Relaxed structures from a DFT study of an interstitial N2 molecule in amorphous In-Ga-Zn oxide (In:Ga:Zn = 2:2:1)

They can include metastable forms and reference structures, such as a clean host or a free molecule. Learned potentials proposed many of the starting structures, and made any amorphous part.

A periodic cell (Ga28In28N2O98Zn14), relaxed in r2SCAN:
170
Lattice="12.855 0 0 0 12.855 0 0 0 12.855" pbc="T T T"
O 5.792 0.44 0.027
Ga 9.999 2.825 0.014
O 5.483 3.451 0.123
Ga 12.433 6.622 0.11
Zn 8.02 9.655 0.324
O 1.164 7.415 0.435
O 10.835 7.557 0.382
O 9.62 4.651 0.484
O 8.367 2.225 0.649
N 5.042 6.166 0.734
In 7.454 4.544 0.818
O 8.228 11.624 0.793
O 3.441 1.502 0.917
O 11.554 2.729 1.04
Ga 0.625 3.656 0.99
O 5.78 9.9 1.048
O 0.802 10.249 1.014
O 12.613 0.064 1.312
O 3.159 9.209 1.283
Ga 1.727 0.657 1.497
O 10.905 10.65 1.456
In 6.226 11.831 1.49
O 2.468 4.257 1.56
O 12.679 5.281 1.572
N 4.344 6.255 1.572
In 5.351 2.089 1.663
Ga 1.395 8.645 1.84
Zn 10.81 4.854 2.018
O 8.478 8.915 2.028
Ga 12.641 11.2 2.15
O 1.058 2.276 2.192
O 7.533 6.145 2.196
Ga 11.61 1.312 2.291
In 10.614 8.489 2.26
O 9.889 0.58 2.536
Ga 4.425 9.71 2.521
O 6.642 0.724 2.569
O 6.897 3.503 2.622
In 9.331 11.404 2.726
Ga 7.179 7.873 2.821
In 8.395 1.984 2.871
Zn 1.232 5.717 2.997
O 12.647 8.847 3.003
O 4.747 11.549 3.041
O 1.958 12.702 3.116
Ga 2.578 3.16 3.185
O 10.489 6.531 3.214
O 5.431 8.303 3.216
O 9.729 3.671 3.318
O 2.121 7.454 3.284
O 4.335 2.596 3.445
Zn 4.089 6.974 3.688
In 8.639 5.473 3.893
O 10.074 9.789 3.932
O 12.265 11.726 3.864
O 3.084 9.902 4.029
O 7.66 11.448 3.968
O 11.892 1.746 4.07
Ga 3.085 11.765 4.231
O 2.45 4.735 4.289
In 5.909 3.637 4.5
O 12.722 5.127 4.479
In 6.042 12.853 4.462
O 7.822 7.415 4.57
O 5.174 5.72 4.692
In 0.527 0.496 4.847
Ga 2.066 8.584 4.82
O 7.286 1.772 4.888
O 1.769 2.351 4.893
Ga 11.443 6.377 4.867
In 11.953 9.949 4.876
In 10.959 3.289 5.083
Zn 9.277 8.485 5.21
O 4.164 0.043 5.404
O 7.477 4.734 5.528
Ga 1.082 4.071 5.601
O 10.152 5.25 5.602
O 1.779 11.872 5.61
O 3.348 7.57 5.728
O 11.19 7.982 5.68
Ga 8.117 11.303 5.763
Zn 3.335 1.791 5.97
O 0.766 9.149 5.965
O 9.37 12.7 5.991
In 3.681 5.325 6.12
O 4.824 3.114 6.246
In 6.561 6.653 6.231
Ga 8.384 1.41 6.322
O 6.537 12.012 6.395
O 9.478 2.874 6.518
O 8.546 9.717 6.485
O 12.445 3.402 6.588
O 11.282 10.486 6.859
Ga 8.814 4.714 6.967
O 1.99 4.811 7.046
Zn 4.73 11.679 6.97
O 12.727 0.197 7.068
O 5.773 8.387 7.171
Ga 3.915 8.48 7.262
O 8.351 6.602 7.371
Ga 12.306 8.387 7.383
In 1.209 11.193 7.429
O 3.441 10.269 7.513
O 2.271 1.826 7.636
O 5.195 5.436 7.604
O 12.798 6.636 7.559
In 10.759 12.539 7.597
Ga 5.794 3.681 7.763
Zn 11.933 4.939 7.908
Ga 9.752 9.751 7.873
O 8.07 1.088 8.081
In 0.204 2.063 8.212
O 7.575 3.903 8.247
Zn 1.607 6.251 8.416
O 10.661 8.237 8.409
O 10.073 4.968 8.515
O 3.202 7.401 8.533
O 0.407 9.604 8.543
O 10.808 1.504 8.725
Ga 9.554 6.791 8.745
O 4.781 12.481 8.814
Ga 6.478 8.541 8.907
O 5.354 2.41 9.047
O 9.798 11.256 8.982
In 3.495 1.308 9.108
O 8.189 9.179 9.131
In 9.064 2.68 9.155
O 0.13 3.963 9.19
O 2.084 12.11 9.247
In 6.609 0.447 9.304
O 6.31 6.886 9.668
In 3.6 10.707 9.715
O 5.33 9.624 9.845
In 4.304 6.325 9.945
Ga 8.571 10.596 10.237
O 0.229 1.47 10.273
O 1.806 6.048 10.401
Ga 0.267 9.659 10.375
O 9.475 6.881 10.649
Zn 11.237 1.449 10.65
O 7.502 1.892 10.669
O 7.464 11.939 10.721
O 4.252 4.416 10.761
Ga 0.611 4.672 10.767
In 6.119 3.48 10.902
O 10.138 3.148 11.024
O 12.227 8.255 11.044
O 2.032 9.61 10.97
O 12.45 11.286 11.041
In 1.116 12.716 10.994
O 3.456 1.496 11.129
Zn 7.439 6.812 11.218
Zn 10.082 5.126 11.393
Ga 10.488 8.235 11.5
O 7.474 4.934 11.622
Zn 2.141 7.627 11.598
O 4.054 7.564 11.628
O 9.675 9.936 11.649
O 12.02 5.422 11.659
O 4.118 11.231 11.783
O 7.194 8.557 11.91
O 10.165 0.509 11.982
In 5.212 9.223 11.973
O 1.254 3.539 12.105
In 7.987 0.505 12.258
Ga 3.978 0.209 12.353
In 10.957 11.521 12.445
In 3.332 3.429 12.451
Zn 2.432 10.472 12.788
O 2.099 12.503 12.783

A periodic cell (Ga28In28N2O98Zn14), relaxed in HSE06:
170
Lattice="12.855 0 0 0 12.855 0 0 0 12.855" pbc="T T T"
O 5.799 0.421 0.019
Ga 9.994 2.823 0.018
O 5.5 3.425 0.123
Ga 12.432 6.612 0.135
Zn 7.98 9.64 0.344
O 1.141 7.442 0.439
O 10.845 7.563 0.372
O 9.617 4.643 0.486
O 8.379 2.199 0.653
N 5.033 6.164 0.711
In 7.46 4.53 0.826
O 8.215 11.614 0.801
O 3.462 1.46 0.93
Ga 0.706 3.692 0.99
O 5.766 9.919 1.03
O 11.531 2.746 1.065
O 0.801 10.273 1.058
O 3.139 9.235 1.303
O 12.636 0.115 1.355
O 10.903 10.68 1.439
Ga 1.735 0.671 1.509
O 2.552 4.222 1.495
In 6.219 11.838 1.488
O 12.711 5.275 1.589
N 4.352 6.263 1.553
In 5.35 2.086 1.667
Ga 1.377 8.658 1.852
Zn 10.831 4.79 2.021
O 8.474 8.866 2.019
Ga 12.619 11.25 2.136
O 1.092 2.313 2.196
O 7.522 6.11 2.212
Ga 11.595 1.337 2.307
In 10.605 8.469 2.252
Ga 4.426 9.715 2.519
O 9.89 0.581 2.57
O 6.629 0.722 2.569
O 6.907 3.486 2.622
In 9.332 11.412 2.712
Ga 7.178 7.838 2.825
In 8.386 1.971 2.874
O 12.616 8.782 2.992
O 4.762 11.543 3.043
Zn 1.167 5.779 3.081
O 1.975 12.726 3.133
Ga 2.602 3.183 3.165
O 10.478 6.504 3.204
O 5.433 8.298 3.189
O 9.73 3.647 3.337
O 2.121 7.481 3.3
O 4.348 2.619 3.437
Zn 4.093 6.985 3.699
In 8.643 5.45 3.892
O 10.076 9.788 3.897
O 12.295 11.704 3.873
O 7.685 11.463 3.964
O 11.91 1.75 4.083
O 3.104 9.918 4.05
Ga 3.094 11.775 4.239
O 2.427 4.738 4.256
In 5.915 3.637 4.497
O 12.714 5.144 4.513
In 6.049 12.842 4.458
O 7.822 7.394 4.57
O 5.165 5.711 4.691
In 0.545 0.496 4.834
Ga 2.085 8.604 4.836
O 7.291 1.754 4.881
O 1.782 2.354 4.902
Ga 11.411 6.373 4.863
In 11.947 9.926 4.851
In 10.954 3.269 5.105
Zn 9.265 8.499 5.183
O 4.178 0.043 5.398
O 7.48 4.725 5.518
Ga 1.088 4.055 5.594
O 10.148 5.23 5.598
O 1.791 11.896 5.629
O 3.353 7.578 5.739
O 11.176 7.978 5.668
Ga 8.12 11.308 5.758
O 0.753 9.149 5.943
Zn 3.341 1.792 5.98
O 9.365 12.698 6.022
In 3.694 5.328 6.12
O 4.845 3.104 6.243
In 6.571 6.638 6.236
Ga 8.376 1.404 6.324
O 6.532 11.995 6.371
O 9.472 2.863 6.515
O 8.547 9.72 6.468
O 12.454 3.392 6.589
O 11.271 10.475 6.831
Ga 8.82 4.705 6.97
O 2.001 4.821 7.015
Zn 4.733 11.688 6.979
O 12.727 0.197 7.087
O 5.78 8.37 7.175
Ga 3.93 8.476 7.275
O 8.345 6.579 7.38
Ga 12.302 8.401 7.368
In 1.212 11.222 7.435
O 3.453 10.264 7.529
O 5.225 5.428 7.561
O 12.802 6.658 7.578
In 10.769 12.524 7.591
O 2.283 1.825 7.663
Ga 5.812 3.681 7.755
Zn 11.955 4.941 7.907
Ga 9.748 9.747 7.852
O 8.016 1.103 8.073
In 0.215 2.062 8.217
O 7.593 3.895 8.249
Zn 1.616 6.256 8.409
O 10.651 8.236 8.387
O 10.093 4.975 8.499
O 3.229 7.373 8.529
O 0.394 9.637 8.521
O 10.775 1.484 8.723
Ga 9.569 6.781 8.73
O 4.778 12.509 8.82
Ga 6.464 8.539 8.914
O 9.803 11.243 8.965
In 3.514 1.34 9.127
O 5.356 2.443 9.061
O 8.169 9.188 9.115
In 9.045 2.652 9.156
O 0.151 3.962 9.191
In 6.6 0.454 9.325
O 2.08 12.105 9.258
O 6.274 6.894 9.683
In 3.593 10.72 9.72
O 5.313 9.631 9.843
In 4.282 6.346 9.998
Ga 8.569 10.594 10.215
O 0.21 1.445 10.258
O 1.807 6.057 10.403
Ga 0.255 9.673 10.352
Zn 11.217 1.435 10.641
O 9.479 6.87 10.637
O 7.491 1.889 10.674
O 7.482 11.947 10.707
O 4.271 4.437 10.787
Ga 0.621 4.679 10.768
In 6.124 3.486 10.914
O 10.122 3.133 11.027
O 12.215 8.272 11.011
O 2.011 9.632 10.965
O 12.437 11.284 11.05
In 1.096 12.704 10.987
O 3.491 1.517 11.139
Zn 7.438 6.81 11.207
Zn 10.098 5.117 11.397
Ga 10.49 8.222 11.485
O 7.457 4.936 11.645
O 4.026 7.604 11.641
Zn 2.112 7.65 11.601
O 9.66 9.915 11.625
O 12.034 5.425 11.672
O 4.099 11.239 11.779
O 7.171 8.553 11.911
O 10.152 0.474 11.972
In 5.206 9.236 11.963
O 1.27 3.544 12.094
In 7.983 0.499 12.258
Ga 3.976 0.209 12.356
In 3.355 3.422 12.442
In 10.911 11.482 12.408
Zn 2.411 10.486 12.796
O 2.076 12.527 12.768

A periodic cell (Ga28In28O98Zn14), relaxed in r2SCAN:
168
Lattice="12.855 0 0 0 12.855 0 0 0 12.855" pbc="T T T"
O 2.13 12.508 0.002
Ga 12.418 6.655 0.07
O 5.496 3.595 0.165
O 10.814 7.578 0.342
Zn 7.988 9.681 0.289
O 1.152 7.423 0.419
O 9.605 4.684 0.453
O 8.37 2.234 0.621
O 3.42 1.685 0.787
In 7.435 4.586 0.803
O 8.179 11.646 0.758
O 11.549 2.746 1.006
Ga 0.539 3.692 0.969
O 5.774 9.918 1.024
O 0.779 10.26 1.016
O 3.141 9.226 1.233
O 12.64 0.143 1.31
O 10.913 10.698 1.41
In 6.17 11.868 1.417
Ga 1.749 0.749 1.484
O 12.632 5.321 1.542
In 5.334 2.132 1.627
O 2.456 4.447 1.631
Ga 1.384 8.653 1.82
Zn 10.77 4.917 1.997
O 8.468 8.944 1.993
Ga 12.64 11.279 2.103
O 1.097 2.378 2.169
O 7.506 6.167 2.163
In 10.619 8.513 2.217
Ga 11.572 1.333 2.271
O 9.869 0.59 2.513
O 6.611 0.746 2.52
Ga 4.404 9.713 2.473
O 6.902 3.522 2.614
In 9.304 11.405 2.661
In 8.379 1.998 2.846
Ga 7.161 7.892 2.77
Zn 1.253 5.744 2.941
O 12.647 8.764 2.993
O 4.735 11.556 2.997
O 5.386 8.254 3.1
O 1.999 12.811 3.109
Ga 2.569 3.229 3.197
O 10.45 6.564 3.19
O 2.169 7.463 3.247
O 9.722 3.694 3.283
O 4.317 2.632 3.413
Zn 4.084 6.965 3.676
O 12.302 11.733 3.836
In 8.615 5.491 3.868
O 10.084 9.81 3.884
O 7.663 11.464 3.933
O 11.892 1.771 4.036
O 3.072 9.923 3.982
Ga 3.081 11.788 4.195
O 2.453 4.783 4.319
In 6.043 -0.001 4.418
O 12.723 5.156 4.441
In 5.904 3.645 4.484
O 7.797 7.444 4.531
O 5.167 5.723 4.67
In 0.531 0.528 4.83
Ga 11.438 6.403 4.824
Ga 2.081 8.594 4.793
In 11.965 9.947 4.831
O 7.286 1.774 4.852
O 1.755 2.397 4.871
In 10.959 3.318 5.049
Zn 9.274 8.503 5.156
O 4.17 0.052 5.368
O 7.471 4.749 5.505
Ga 1.073 4.114 5.597
O 10.147 5.274 5.568
O 1.779 11.888 5.575
O 3.359 7.588 5.713
O 11.183 8 5.654
Ga 8.127 11.319 5.724
Zn 3.331 1.802 5.909
O 0.774 9.157 5.931
O 9.372 12.716 5.969
In 3.675 5.349 6.122
O 4.837 3.099 6.233
In 6.559 6.665 6.209
Ga 8.383 1.425 6.292
O 6.542 12.015 6.348
O 8.559 9.732 6.443
O 9.473 2.893 6.478
O 12.433 3.435 6.568
O 11.298 10.493 6.827
Ga 8.815 4.726 6.937
Zn 4.745 11.656 6.919
O 12.722 0.23 7.021
O 1.984 4.834 7.051
O 5.779 8.393 7.157
O 8.349 6.612 7.34
Ga 3.921 8.484 7.257
Ga 12.301 8.407 7.363
In 1.209 11.187 7.388
O 3.455 10.27 7.475
O 2.253 1.844 7.567
O 5.199 5.434 7.583
O 12.794 6.659 7.552
In 10.771 12.552 7.561
Ga 5.795 3.68 7.748
Ga 9.754 9.768 7.836
Zn 11.93 4.963 7.893
O 8.047 1.119 8.05
In 0.195 2.086 8.189
O 7.573 3.916 8.222
Zn 1.599 6.273 8.414
O 10.651 8.255 8.388
O 10.068 4.98 8.492
O 3.217 7.39 8.52
O 0.415 9.604 8.521
O 10.788 1.518 8.693
Ga 9.549 6.805 8.712
O 4.81 12.466 8.758
Ga 6.469 8.539 8.901
In 3.511 1.283 8.987
O 9.807 11.271 8.95
O 5.334 2.429 9.059
In 9.059 2.699 9.131
O 8.168 9.213 9.096
O 0.136 3.99 9.17
O 2.064 12.07 9.175
In 6.609 0.465 9.287
O 6.31 6.873 9.643
In 3.608 10.734 9.696
O 5.263 9.548 9.85
In 4.302 6.329 9.954
O 0.191 1.495 10.239
Ga 8.571 10.621 10.203
O 1.822 6.06 10.398
Ga 0.322 9.697 10.357
Zn 11.216 1.424 10.619
O 9.471 6.902 10.615
O 7.487 1.913 10.658
O 7.459 11.958 10.694
O 4.224 4.407 10.786
Ga 0.619 4.686 10.75
In 6.108 3.501 10.912
O 3.19 1.235 10.971
O 10.131 3.158 11.001
O 12.231 8.323 11.04
O 2.079 9.568 10.962
O 12.59 11.35 11.041
In 1.26 12.851 10.968
Zn 7.436 6.833 11.199
Zn 10.08 5.144 11.349
Ga 10.485 8.261 11.454
O 7.472 4.955 11.594
O 12.015 5.448 11.619
Zn 2.185 7.619 11.623
O 9.677 9.961 11.608
O 4.101 7.435 11.733
O 4.122 11.234 11.767
O 10.166 0.472 11.94
O 7.175 8.576 11.878
In 5.161 9.18 11.987
O 1.285 3.618 12.134
In 8.011 0.514 12.23
Ga 3.949 0.24 12.313
In 11.026 11.502 12.36
In 3.341 3.766 12.622
O 5.748 0.514 12.83
Ga 9.986 2.871 12.845
Zn 2.403 10.501 12.764
